Relaxed structures from a DFT study of interstitial H in amorphous In-Ga oxide (In:Ga = 1:1)

They can include metastable forms and reference structures, such as a clean host or a free molecule. Learned potentials proposed many of the starting structures, and made any amorphous part.

A periodic cell (Ga36HIn36O108, charge -1), relaxed in HSE06:
181
Lattice="13.1439 0 0 0 13.1439 0 0 0 13.1439" pbc="T T T"
In 10.341 7.418 0.146
O 5.69 7.614 0.213
O 0.007 4.119 0.387
Ga 5.24 3.486 0.524
Ga 12.685 9.864 0.46
Ga 8.01 0.374 0.589
O 12.745 0.89 0.574
O 9.381 5.535 0.57
In 7.354 6.373 0.65
In 2.64 10.563 0.595
In 7.967 10.174 0.744
O 12.044 6.428 0.807
O 6.787 4.412 1.027
O 8.644 8.186 1.038
O 11.307 11.425 0.976
Ga 8.181 3.218 1.072
In 11.228 4.217 1.164
O 0.729 11.091 1.307
In 0.925 2.468 1.371
H 2.892 12.208 1.385
O 3.344 7.596 1.466
O 7.303 1.705 1.663
In 3.748 0.681 1.766
O 7.969 12.055 1.762
Ga 12.006 12.926 1.856
O 4.607 2.659 1.987
O 9.743 3.073 1.96
In 5.261 8.455 2.096
O 12.322 8.998 2.086
O 4.267 10.382 2.158
O 6.906 9.686 2.603
O 10.393 0.428 2.654
O 1.952 1.121 2.667
O 12.293 2.73 2.736
O 1.832 3.865 2.747
O 6.776 6.891 2.692
In 12.193 7.159 2.879
O 5.333 0.299 3.059
In 6.148 11.6 3.078
In 8.446 8.233 3.249
O 9.629 10.015 3.228
In 0.203 10.438 3.208
Ga 6.047 2.091 3.296
O 11.447 5.21 3.264
O 4.161 5.43 3.277
In 2.685 7.027 3.353
Ga 10.626 2.141 3.466
O 12.822 12.441 3.46
O 6.773 3.87 3.629
In 9.397 12.026 3.578
Ga 3.348 3.82 3.75
Ga 5.992 5.512 3.681
O 0.767 6.41 3.728
O 1.968 9.247 3.651
In 0.17 4.309 3.89
Ga 3.59 10.211 3.878
O 10.367 7.442 4.005
O 4.388 8.312 4.057
In 1.335 0.214 4.411
O 4.555 2.672 4.532
Ga 10.148 5.496 4.596
O 9.723 3.465 4.654
O 2.631 11.682 4.681
O 7.327 1.778 4.821
O 8.325 5.654 4.81
O 7.549 11.983 4.779
O 5.125 10.788 4.86
In 10.591 9.443 4.997
O 12.681 9.481 4.95
Ga 7.891 3.636 5.115
O 10.963 1.305 5.206
O 8.226 8.651 5.307
O 10.489 11.555 5.341
O 2.436 4.363 5.429
O 5.761 6.109 5.423
O 12.839 3.348 5.608
O 2.736 7.299 5.701
In 1.426 9.094 5.668
O 2.261 1.492 5.827
Ga 4.612 7.504 5.781
Ga 7.034 0.334 5.854
In 6.87 10.162 5.875
Ga 4.081 1.781 6.035
Ga 11.504 12.914 6.02
O 5.191 0.316 6.195
O 0.217 12.867 6.203
O 10.721 5.244 6.333
In 7.528 6.838 6.302
In 10.966 3.021 6.47
In 3.821 11.783 6.472
Ga 2.446 5.746 6.654
In 1.305 3.149 6.812
O 5.892 8.39 6.755
O 7.276 4.144 6.916
O 10.691 8.846 7.007
O 2.711 10.038 6.995
O 0.791 8.289 7.437
O 9.263 2.277 7.545
O 4.049 5.903 7.534
O 7.801 13.093 7.524
O 4.156 2.614 7.692
O 1.105 5.113 7.704
O 5.444 11.199 7.678
O 11.063 0.029 7.842
Ga 1.065 0.219 7.776
O 7.78 10.034 7.754
Ga 12.245 8.54 7.912
In 5.37 4.324 7.974
Ga 9.185 8.96 8.043
O 2.921 13.088 7.968
O 8.656 7.133 8.058
In 10.552 5.542 8.306
O 0.668 1.94 8.365
Ga 9.375 0.56 8.496
Ga 8.211 3.445 8.47
O 11.602 3.701 8.495
Ga 2.321 8.884 8.455
Ga 6.46 12.423 8.626
In 5.857 9.421 8.711
O 12.025 6.881 8.844
O 4.064 8.418 8.862
Ga 3.983 1.133 9.08
O 0.511 12.199 9.073
O 5.818 0.82 9.35
O 5.984 6.1 9.3
O 11.936 9.677 9.312
Ga 0.567 5.859 9.375
Ga 4.035 6.624 9.396
In 11.651 11.78 9.381
O 6.669 3.38 9.495
O 9.031 4.806 9.472
O 2.042 7.007 9.462
Ga 12.73 2.828 9.646
O 9.561 12.018 9.596
O 9.204 9.091 9.893
O 1.704 9.671 9.975
O 9.011 1.594 10.091
O 3.862 4.862 10.084
In 7.822 7.087 10.073
O 6.737 11.292 10.079
In 2.139 11.608 10.27
O 3.067 2.085 10.362
O 0.631 4.239 10.364
Ga 8.492 10.772 10.428
O 3.867 12.674 10.442
O 6.452 8.618 10.532
In 11.384 8.198 10.649
O 12.017 1.554 10.819
In 6.991 1.732 10.956
In 5.739 4.706 11.024
O 13.033 6.836 11.199
O 9.878 6.853 11.232
In 1.8 8.032 11.342
In 2.531 3.952 11.414
O 3.893 7.561 11.516
O 11.898 12.03 11.472
Ga 10.115 1.942 11.635
In 9.279 4.779 11.635
O 7.389 5.814 11.705
Ga 3.003 0.978 11.843
O 1.509 12.958 11.763
In 5.349 11.964 11.861
Ga 12.93 0.369 11.958
O 5.551 2.842 11.977
Ga 5.242 8.898 11.968
O 3.836 10.319 12.015
O 10.871 3.591 12.102
O 7.031 0.067 12.215
O 9.044 10.822 12.208
O 8.389 2.865 12.34
O 2.001 5.936 12.487
O 11.384 9.066 12.519
Ga 10.447 11.925 12.591
Ga 0.188 5.752 12.736
O 9.74 0.501 12.842
O 4.408 4.927 12.847
O 6.228 10.288 12.842
O 2.311 2.442 12.879
O 1.197 9.204 12.874
O 4.311 0.337 12.953
Ga 3.719 6.577 13.134

A periodic cell (Ga36HIn36O108, charge -1), relaxed in r2SCAN:
181
Lattice="13.1439 0 0 0 13.1439 0 0 0 13.1439" pbc="T T T"
In 10.285 7.432 0.124
O 5.635 7.568 0.184
O 0.037 4.112 0.4
O 12.68 0.906 0.537
Ga 5.207 3.552 0.537
Ga 12.598 9.864 0.487
Ga 7.983 0.405 0.603
O 9.342 5.541 0.583
In 7.326 6.39 0.626
In 7.85 10.213 0.689
O 11.988 6.415 0.804
In 2.538 10.062 0.76
O 6.76 4.437 1.042
O 8.574 8.23 1.003
O 11.339 11.437 0.969
Ga 8.161 3.249 1.092
In 11.24 4.21 1.182
O 0.814 11.026 1.337
In 0.904 2.399 1.361
O 3.279 7.839 1.415
O 7.274 1.735 1.693
In 3.799 0.808 1.755
O 7.921 12.079 1.758
Ga 11.941 12.987 1.854
O 4.608 2.753 2.041
O 9.723 3.095 1.98
In 5.269 8.57 2.026
O 12.222 9.038 2.135
O 4.173 10.578 2.195
O 1.925 0.852 2.515
O 10.32 0.458 2.618
O 6.875 9.757 2.608
O 12.287 2.689 2.733
O 6.763 6.953 2.686
O 1.85 3.684 2.775
In 12.197 7.151 2.853
O 5.289 0.385 3.137
In 6.123 11.678 3.113
O 4.143 5.506 3.196
In 8.433 8.284 3.232
O 9.635 10.043 3.205
In 0.144 10.476 3.229
Ga 6.081 2.163 3.328
O 11.48 5.194 3.279
In 2.686 7.14 3.369
Ga 10.596 2.155 3.477
O 12.76 12.49 3.455
O 6.81 3.944 3.619
O 0.803 6.375 3.62
O 1.953 9.273 3.646
In 9.376 12.046 3.593
Ga 3.375 3.881 3.739
Ga 5.978 5.57 3.662
In 0.213 4.282 3.909
Ga 3.591 10.248 3.917
O 10.361 7.449 3.987
O 4.419 8.385 4.022
In 1.321 0.223 4.4
O 4.623 2.812 4.593
Ga 10.174 5.526 4.605
O 9.745 3.503 4.665
O 7.374 1.826 4.8
O 2.538 11.62 4.78
O 7.542 12.025 4.793
O 8.349 5.691 4.869
O 5.104 10.855 4.899
In 10.579 9.453 4.997
O 12.688 9.569 5.011
Ga 7.917 3.697 5.122
O 10.912 1.294 5.19
O 2.353 4.449 5.34
O 8.245 8.738 5.308
O 5.741 6.144 5.413
O 10.472 11.569 5.36
O 12.894 3.228 5.598
O 2.31 1.534 5.724
O 2.742 7.396 5.68
In 1.467 9.337 5.726
Ga 4.615 7.569 5.79
Ga 7.086 0.397 5.857
Ga 4.113 1.813 6.02
In 6.862 10.232 5.983
Ga 11.516 12.924 6.007
O 5.241 0.376 6.201
O 0.237 12.881 6.198
O 10.847 5.265 6.304
In 7.508 6.94 6.29
In 11.015 3.026 6.473
In 3.848 11.848 6.515
Ga 2.36 5.825 6.586
In 1.38 3.151 6.824
O 5.902 8.437 6.768
O 7.3 4.094 6.923
O 10.721 8.831 6.993
O 2.71 10.163 7.159
O 0.843 8.292 7.396
O 9.312 2.286 7.545
O 3.977 5.808 7.46
O 7.869 13.137 7.509
O 4.079 2.658 7.684
O 1.063 5.121 7.662
O 5.522 11.252 7.656
O 11.147 0.076 7.835
Ga 1.067 0.209 7.799
O 7.806 10.044 7.846
In 5.399 4.313 7.886
Ga 12.288 8.527 7.881
O 2.939 0.028 7.955
O 8.72 7.124 8.026
Ga 9.22 8.969 8.042
In 10.524 5.569 8.268
O 0.673 1.937 8.365
Ga 9.45 0.58 8.501
Ga 8.224 3.394 8.505
O 11.601 3.729 8.515
Ga 2.307 8.871 8.514
Ga 6.529 12.485 8.613
O 4.04 8.271 8.672
O 12.026 6.883 8.817
In 5.701 9.546 8.906
Ga 3.951 1.208 9.11
O 0.588 12.148 9.071
O 5.949 6.034 9.215
O 5.797 0.85 9.327
Ga 3.957 6.53 9.26
O 12.068 9.669 9.293
Ga 0.508 5.814 9.36
In 11.722 11.754 9.358
O 6.653 3.359 9.502
O 8.998 4.82 9.468
O 1.986 6.962 9.465
Ga 12.72 2.813 9.645
O 9.661 12.082 9.6
O 9.414 9.158 9.867
In 7.826 6.917 9.983
O 8.99 1.637 10.079
O 3.802 4.88 10.117
O 1.685 9.628 10.059
O 6.915 11.445 10.083
Ga 8.598 10.778 10.349
In 2.227 11.556 10.311
O 3.043 2.151 10.418
O 0.625 4.209 10.373
O 6.682 8.546 10.51
O 3.819 12.84 10.505
In 11.346 8.226 10.622
O 4.559 10.234 10.629
O 11.963 1.524 10.787
In 6.961 1.73 10.969
In 5.683 4.673 10.997
O 9.838 6.832 11.207
O 12.947 6.763 11.188
In 1.695 7.951 11.347
In 2.504 3.964 11.493
O 11.89 11.974 11.478
Ga 10.105 1.928 11.638
O 3.819 7.682 11.562
In 9.274 4.762 11.651
O 7.345 5.739 11.693
In 5.359 11.909 11.733
O 1.458 12.986 11.708
Ga 5.305 8.866 11.762
Ga 12.89 0.341 11.929
Ga 2.983 0.941 11.863
O 5.478 2.811 12.017
O 10.872 3.571 12.133
O 8.973 10.848 12.194
O 6.917 0.102 12.283
O 8.366 2.843 12.364
H 3.263 10.59 12.425
O 1.983 5.97 12.535
O 11.285 9.109 12.511
Ga 10.424 11.893 12.584
O 9.707 0.478 12.832
Ga 0.16 5.762 12.758
O 4.356 4.97 12.859
O 2.408 2.406 12.979
O 0.965 8.905 12.992
O 5.968 10.222 12.952
O 4.094 0.021 13.074
Ga 3.741 6.667 13.136

A periodic cell (Ga36HIn36O108, charge -1), relaxed in HSE06:
181
Lattice="13.1439 0 0 0 13.1439 0 0 0 13.1439" pbc="T T T"
In 10.274 7.436 0.115
O 5.656 7.592 0.194
O 0.02 4.138 0.408
O 12.695 0.909 0.547
Ga 5.233 3.57 0.549
Ga 12.616 9.848 0.499
Ga 7.968 0.391 0.6
O 9.339 5.56 0.573
In 7.321 6.391 0.632
In 2.554 10.057 0.743
In 7.839 10.21 0.674
O 11.978 6.434 0.807
O 8.579 8.239 1.006
O 11.376 11.441 0.954
Ga 8.174 3.232 1.085
O 6.791 4.437 1.062
In 11.231 4.224 1.171
In 0.905 2.422 1.359
O 3.283 7.821 1.43
O 0.844 10.991 1.353
In 3.806 0.804 1.749
O 7.293 1.728 1.696
O 7.932 12.065 1.753
Ga 11.965 12.98 1.858
O 4.621 2.736 2.022
O 9.737 3.098 1.97
In 5.268 8.563 2.032
O 12.245 9.037 2.149
O 4.17 10.549 2.19
O 1.946 0.895 2.524
O 10.352 0.445 2.639
O 6.871 9.757 2.589
O 12.29 2.71 2.727
O 6.766 6.955 2.693
O 1.842 3.708 2.774
In 12.178 7.156 2.856
O 5.308 0.362 3.094
In 6.139 11.666 3.121
O 4.136 5.504 3.233
In 8.435 8.303 3.224
O 9.641 10.045 3.226
In 0.163 10.467 3.239
Ga 6.066 2.153 3.328
O 11.462 5.21 3.279
In 2.684 7.132 3.367
O 12.809 12.479 3.438
Ga 10.609 2.161 3.47
O 0.794 6.394 3.611
In 9.382 12.042 3.59
O 6.77 3.939 3.651
Ga 5.976 5.579 3.677
O 1.961 9.279 3.686
Ga 3.359 3.879 3.755
In 0.196 4.303 3.879
Ga 3.591 10.263 3.915
O 10.351 7.457 3.992
O 4.406 8.382 4.011
In 1.348 0.224 4.393
O 4.578 2.76 4.57
Ga 10.153 5.529 4.605
O 9.725 3.499 4.655
O 7.35 1.819 4.803
O 2.592 11.669 4.763
O 7.55 12.023 4.793
O 8.333 5.685 4.879
O 5.124 10.834 4.89
In 10.587 9.46 5.006
O 12.691 9.558 5.011
Ga 7.901 3.688 5.127
O 10.936 1.316 5.19
O 8.232 8.743 5.293
O 10.496 11.579 5.335
O 2.351 4.429 5.351
O 5.747 6.168 5.422
O 12.85 3.308 5.581
O 2.762 7.368 5.696
In 1.454 9.26 5.73
O 2.277 1.545 5.752
Ga 4.629 7.602 5.757
Ga 7.063 0.389 5.853
Ga 4.088 1.799 6.03
In 6.866 10.233 5.987
Ga 11.52 12.937 6.002
O 5.218 0.356 6.177
O 0.237 12.898 6.179
O 10.787 5.266 6.315
In 7.514 6.964 6.276
In 10.986 3.044 6.457
In 3.853 11.828 6.516
Ga 2.397 5.791 6.593
In 1.312 3.165 6.799
O 5.901 8.449 6.759
O 7.301 4.054 6.933
O 10.715 8.85 7.006
O 2.719 10.124 7.111
O 0.832 8.295 7.424
O 7.85 0.006 7.509
O 3.984 5.732 7.492
O 9.329 2.283 7.564
O 4.139 2.619 7.695
O 1.072 5.126 7.659
O 5.521 11.245 7.662
O 11.134 0.05 7.826
Ga 1.072 0.221 7.773
O 7.804 10.042 7.835
O 2.939 0.016 7.946
In 5.426 4.275 7.901
Ga 12.276 8.529 7.901
O 8.695 7.133 8.029
Ga 9.211 8.969 8.057
O 0.664 1.943 8.348
In 10.528 5.563 8.278
Ga 9.446 0.573 8.498
Ga 8.234 3.38 8.521
O 11.604 3.734 8.494
Ga 2.329 8.869 8.505
Ga 6.536 12.471 8.621
O 4.051 8.247 8.671
O 12.018 6.879 8.823
In 5.702 9.538 8.906
O 0.571 12.158 9.041
Ga 3.957 1.191 9.111
O 5.944 5.994 9.228
Ga 3.962 6.503 9.247
O 12.07 9.669 9.312
O 5.791 0.814 9.365
Ga 0.517 5.823 9.352
In 11.716 11.752 9.353
O 6.665 3.345 9.516
O 9.006 4.819 9.469
O 1.994 6.963 9.467
Ga 12.714 2.82 9.629
O 9.664 12.083 9.59
O 9.426 9.177 9.87
In 7.804 6.89 9.973
O 1.721 9.64 10.045
O 8.981 1.631 10.082
O 6.931 11.439 10.086
O 3.796 4.899 10.176
In 2.175 11.582 10.295
O 3.06 2.145 10.416
O 0.62 4.214 10.353
Ga 8.611 10.789 10.362
O 6.674 8.517 10.49
O 3.786 12.817 10.505
In 11.345 8.229 10.635
O 4.59 10.226 10.617
O 11.96 1.559 10.795
In 6.955 1.728 10.978
In 5.68 4.667 11.012
O 9.837 6.839 11.204
O 12.959 6.78 11.191
In 1.707 7.959 11.333
In 2.477 3.958 11.477
O 11.87 12.014 11.461
Ga 10.086 1.938 11.641
O 3.81 7.714 11.603
In 9.267 4.775 11.657
O 7.344 5.735 11.695
In 5.343 11.91 11.716
O 1.432 13.001 11.688
Ga 5.316 8.871 11.76
Ga 12.872 0.369 11.93
Ga 2.962 0.943 11.856
O 5.499 2.828 12.033
O 10.846 3.58 12.141
O 8.988 10.852 12.205
O 6.892 0.105 12.287
O 8.364 2.846 12.36
H 3.294 10.571 12.42
O 1.985 5.96 12.535
O 11.3 9.094 12.522
Ga 10.43 11.905 12.594
O 9.694 0.48 12.832
Ga 0.162 5.789 12.769
O 2.361 2.42 12.946
O 4.395 4.995 12.892
O 5.982 10.241 12.927
O 0.982 8.914 12.972
O 4.069 0.033 13.065
Ga 3.732 6.668 13.14

A periodic cell (Ga36HIn36O108, charge -1), relaxed in r2SCAN:
181
Lattice="13.1439 0 0 0 13.1439 0 0 0 13.1439" pbc="T T T"
O 5.57 7.564 0.096
O 3.758 12.837 0.084
O 0.033 4.157 0.378
O 9.464 5.59 0.448
In 2.727 10.733 0.432
O 12.722 0.943 0.513
Ga 5.293 3.556 0.459
In 7.372 6.432 0.482
Ga 12.757 9.96 0.497
Ga 8.012 0.375 0.604
In 7.922 10.077 0.66
O 12.101 6.497 0.938
In 10.233 7.65 0.852
Ga 8.234 3.26 1.04
O 6.826 4.453 0.992
O 11.407 11.489 1.011
In 11.231 4.351 1.14
In 0.909 2.47 1.338
O 0.945 11.234 1.335
O 3.336 7.675 1.393
O 7.379 1.741 1.695
O 8.015 12.035 1.749
In 3.776 0.851 1.781
O 4.699 2.726 1.947
Ga 11.989 13.072 1.867
O 9.779 3.174 1.973
In 5.303 8.507 1.992
O 4.218 10.549 2.095
O 12.395 9.159 2.183
O 1.918 0.97 2.547
O 6.76 6.907 2.519
H 10.686 10.071 2.534
O 10.36 0.544 2.618
O 6.988 9.664 2.562
O 1.887 3.766 2.74
O 12.342 2.714 2.762
O 5.362 0.33 3.004
In 12.329 7.239 2.99
In 6.155 11.595 2.971
O 9.916 10.136 3.136
Ga 6.139 2.106 3.24
O 4.225 5.444 3.209
In 0.376 10.61 3.241
O 11.502 5.252 3.344
In 2.764 7.08 3.297
In 8.716 7.881 3.28
Ga 10.64 2.24 3.484
O 12.771 12.561 3.462
O 6.885 3.891 3.628
Ga 6.077 5.533 3.56
O 2.007 9.232 3.631
In 9.394 12.154 3.583
Ga 3.413 3.861 3.728
O 0.889 6.383 3.738
Ga 3.615 10.221 3.843
In 0.229 4.302 3.892
O 4.465 8.354 3.983
In 1.318 0.277 4.403
O 4.63 2.683 4.484
O 8.519 6.047 4.537
O 10.858 7.532 4.473
O 2.593 11.695 4.615
O 9.733 3.55 4.689
O 7.553 11.99 4.711
O 7.38 1.707 4.771
Ga 10.305 5.585 4.75
O 5.139 10.835 4.816
O 12.767 9.844 5.03
Ga 7.93 3.495 5.118
O 10.946 1.363 5.212
O 8.442 8.794 5.207
In 10.693 9.527 5.174
O 5.889 6.136 5.313
O 2.483 4.345 5.366
O 10.402 11.632 5.372
O 2.789 7.33 5.638
O 12.846 3.405 5.653
Ga 4.679 7.476 5.723
In 1.423 9.112 5.654
Ga 7.035 0.292 5.841
O 2.318 1.483 5.797
In 6.944 10.158 5.766
Ga 4.127 1.813 5.992
Ga 11.492 12.964 6.022
O 5.193 0.324 6.179
In 7.65 6.875 6.236
O 0.208 12.943 6.182
In 3.805 11.806 6.438
O 10.482 5.21 6.541
In 10.971 3.065 6.561
Ga 2.498 5.756 6.56
O 5.985 8.403 6.634
In 1.362 3.122 6.811
O 7.301 4.152 6.801
O 2.734 10.067 6.954
O 10.798 9.056 7.23
O 4.111 5.953 7.416
O 0.8 8.31 7.425
O 9.219 2.184 7.483
O 7.779 13.046 7.504
O 1.219 5.068 7.642
O 4.092 2.637 7.659
O 7.774 10.064 7.721
O 5.381 11.208 7.704
Ga 1.011 0.208 7.794
O 11.09 0.025 7.852
In 5.359 4.365 7.908
O 8.648 7.205 8.037
Ga 12.312 8.508 8.143
Ga 9.201 9.025 8.117
O 2.882 13.048 8.063
O 0.676 1.934 8.378
Ga 8.164 3.373 8.371
Ga 2.349 8.872 8.388
Ga 9.375 0.502 8.475
O 11.602 3.718 8.559
In 10.503 5.611 8.56
In 5.862 9.383 8.599
Ga 6.425 12.419 8.616
O 4.08 8.368 8.716
O 12.198 6.769 8.806
O 0.466 12.116 9.012
Ga 3.949 1.204 9.088
O 5.774 0.826 9.314
Ga 0.622 5.788 9.27
O 5.98 6.128 9.263
O 6.585 3.318 9.375
O 8.94 4.607 9.437
Ga 4.022 6.634 9.418
O 2.035 6.986 9.442
In 11.626 11.675 9.382
O 9.546 11.948 9.51
O 12 9.578 9.598
Ga 12.737 2.83 9.67
O 1.754 9.679 9.896
O 3.855 4.821 9.987
O 9.152 9.124 9.974
O 8.979 1.491 10.092
In 7.827 7.146 10.093
O 6.728 11.377 10.128
In 2.184 11.625 10.14
O 3.005 2.078 10.413
O 0.674 4.237 10.354
O 6.416 8.676 10.467
Ga 8.461 10.799 10.451
O 9.944 6.627 10.588
O 3.862 12.784 10.569
O 11.982 1.52 10.772
In 6.987 1.711 10.921
In 5.752 4.662 10.917
In 11.254 8.179 10.954
O 12.991 6.941 11.338
In 1.73 8.07 11.297
In 2.569 3.956 11.447
O 3.852 7.538 11.374
O 11.844 11.993 11.479
Ga 10.097 1.941 11.617
In 9.335 4.796 11.567
O 7.392 5.741 11.615
O 1.421 12.908 11.665
O 3.811 10.282 11.827
Ga 12.868 0.344 11.911
Ga 2.921 0.868 11.865
O 5.507 2.788 11.942
Ga 5.197 8.879 11.872
In 5.342 11.908 11.851
O 10.897 3.563 12.08
O 8.953 10.993 12.226
O 8.383 2.851 12.314
O 6.815 0.167 12.361
O 2.019 5.948 12.493
Ga 10.442 11.93 12.648
O 4.385 4.92 12.754
Ga 0.207 5.851 12.82
O 11.278 9.107 12.786
O 1.178 9.373 12.781
O 9.719 0.513 12.857
O 6.085 10.255 12.919
O 2.461 2.352 12.974
Ga 3.751 6.617 13.069
O 8.406 8.198 13.067

A periodic cell (Ga36HIn36O108, charge -1), relaxed in HSE06:
181
Lattice="13.1439 0 0 0 13.1439 0 0 0 13.1439" pbc="T T T"
O 5.573 7.589 0.1
O 3.743 12.857 0.077
O 0.012 4.164 0.397
O 9.471 5.612 0.429
In 2.731 10.717 0.436
O 12.736 0.937 0.522
Ga 5.322 3.574 0.465
In 7.367 6.442 0.481
Ga 12.765 9.936 0.503
Ga 7.999 0.372 0.603
In 7.907 10.085 0.649
In 10.229 7.651 0.853
Ga 8.249 3.251 1.037
O 6.859 4.46 1.001
O 12.101 6.502 0.952
O 11.43 11.489 0.994
In 11.214 4.37 1.119
In 0.908 2.479 1.342
O 0.964 11.194 1.345
O 3.349 7.649 1.409
O 7.396 1.743 1.7
O 8.02 12.035 1.749
In 3.78 0.853 1.775
O 4.717 2.712 1.924
Ga 12.007 13.06 1.87
O 9.797 3.178 1.965
In 5.302 8.498 1.997
O 4.208 10.538 2.092
O 12.403 9.147 2.189
O 6.755 6.903 2.522
O 6.962 9.681 2.534
H 10.691 10.068 2.536
O 10.388 0.529 2.643
O 1.938 0.99 2.556
O 1.879 3.771 2.75
O 12.354 2.709 2.775
O 5.372 0.317 2.968
In 12.32 7.236 3
In 6.158 11.593 2.971
O 9.934 10.142 3.143
Ga 6.131 2.101 3.234
In 0.377 10.588 3.242
O 4.218 5.442 3.252
In 2.761 7.075 3.3
In 8.742 7.855 3.272
O 11.492 5.258 3.352
O 12.815 12.543 3.446
Ga 10.655 2.241 3.484
Ga 6.075 5.537 3.574
In 9.397 12.146 3.577
Ga 3.399 3.857 3.745
O 6.859 3.888 3.656
O 0.888 6.387 3.721
O 2.014 9.238 3.661
Ga 3.618 10.233 3.842
In 0.212 4.31 3.869
O 4.453 8.355 3.971
In 1.34 0.266 4.399
O 4.596 2.644 4.461
O 8.527 6.062 4.544
O 10.874 7.535 4.491
O 2.625 11.712 4.628
O 9.716 3.54 4.691
O 7.561 11.99 4.707
O 7.357 1.694 4.77
Ga 10.303 5.583 4.761
O 5.155 10.824 4.81
O 12.779 9.83 5.03
Ga 7.916 3.471 5.126
O 10.966 1.378 5.221
O 8.436 8.796 5.175
In 10.709 9.529 5.173
O 5.904 6.161 5.321
O 2.493 4.325 5.384
O 10.42 11.633 5.352
O 12.817 3.468 5.644
O 2.809 7.313 5.655
Ga 4.688 7.502 5.689
In 1.423 9.096 5.666
In 6.957 10.157 5.743
Ga 7.015 0.282 5.84
O 2.295 1.494 5.803
Ga 4.109 1.805 5.992
Ga 11.49 12.969 6.023
O 5.174 0.31 6.163
In 7.656 6.925 6.214
O 0.206 12.953 6.169
In 3.808 11.794 6.451
In 10.957 3.074 6.554
O 10.455 5.206 6.55
Ga 2.534 5.731 6.567
O 5.976 8.427 6.612
In 1.313 3.131 6.787
O 7.287 4.094 6.811
O 2.739 10.053 6.943
O 10.781 9.054 7.23
O 4.122 5.897 7.449
O 0.789 8.335 7.44
O 9.24 2.178 7.505
O 7.759 13.059 7.507
O 1.232 5.066 7.633
O 4.137 2.612 7.661
O 7.757 10.068 7.691
O 5.354 11.217 7.743
Ga 1.008 0.213 7.779
O 11.077 13.14 7.849
In 5.385 4.335 7.919
O 8.61 7.226 8.025
Ga 12.294 8.501 8.143
Ga 9.182 9.038 8.119
O 2.873 13.052 8.057
O 0.67 1.937 8.359
Ga 8.174 3.363 8.382
Ga 2.355 8.871 8.389
Ga 9.371 0.492 8.479
O 11.616 3.72 8.538
In 10.519 5.596 8.562
In 5.847 9.381 8.578
Ga 6.422 12.419 8.63
O 4.081 8.344 8.695
O 12.203 6.762 8.809
O 0.451 12.116 8.991
Ga 3.95 1.201 9.087
O 5.766 0.814 9.345
Ga 0.638 5.783 9.253
O 5.979 6.105 9.276
O 6.603 3.317 9.392
O 8.963 4.599 9.434
Ga 4.026 6.612 9.398
O 2.035 6.989 9.443
In 11.62 11.668 9.383
O 9.545 11.938 9.504
O 11.975 9.566 9.599
Ga 12.741 2.835 9.658
O 1.786 9.692 9.896
O 3.854 4.827 10.03
O 9.113 9.13 9.966
O 8.97 1.48 10.102
In 7.812 7.155 10.078
O 6.736 11.388 10.138
In 2.155 11.646 10.125
O 0.68 4.237 10.337
O 3.023 2.076 10.418
O 6.383 8.665 10.437
Ga 8.46 10.807 10.463
O 9.942 6.641 10.568
O 3.838 12.766 10.569
O 11.982 1.556 10.784
In 6.983 1.713 10.929
In 5.755 4.67 10.926
In 11.278 8.156 10.961
In 1.737 8.079 11.288
In 2.56 3.953 11.445
O 13.01 6.947 11.36
O 3.834 7.551 11.392
O 11.824 12.03 11.463
Ga 10.081 1.955 11.62
In 9.327 4.816 11.56
O 7.397 5.76 11.61
O 1.4 12.928 11.638
In 5.327 11.919 11.841
Ga 12.856 0.367 11.91
Ga 2.903 0.87 11.861
O 5.534 2.814 11.949
Ga 5.195 8.887 11.869
O 3.816 10.282 11.86
O 10.871 3.58 12.08
O 8.969 10.991 12.234
O 8.384 2.858 12.313
O 6.797 0.175 12.366
O 2.026 5.912 12.512
Ga 10.443 11.945 12.652
O 4.426 4.944 12.773
Ga 0.219 5.858 12.844
O 11.289 9.078 12.787
O 1.179 9.363 12.775
O 9.709 0.52 12.861
O 6.105 10.277 12.873
O 2.423 2.365 12.952
Ga 3.749 6.618 13.067
O 8.402 8.206 13.101
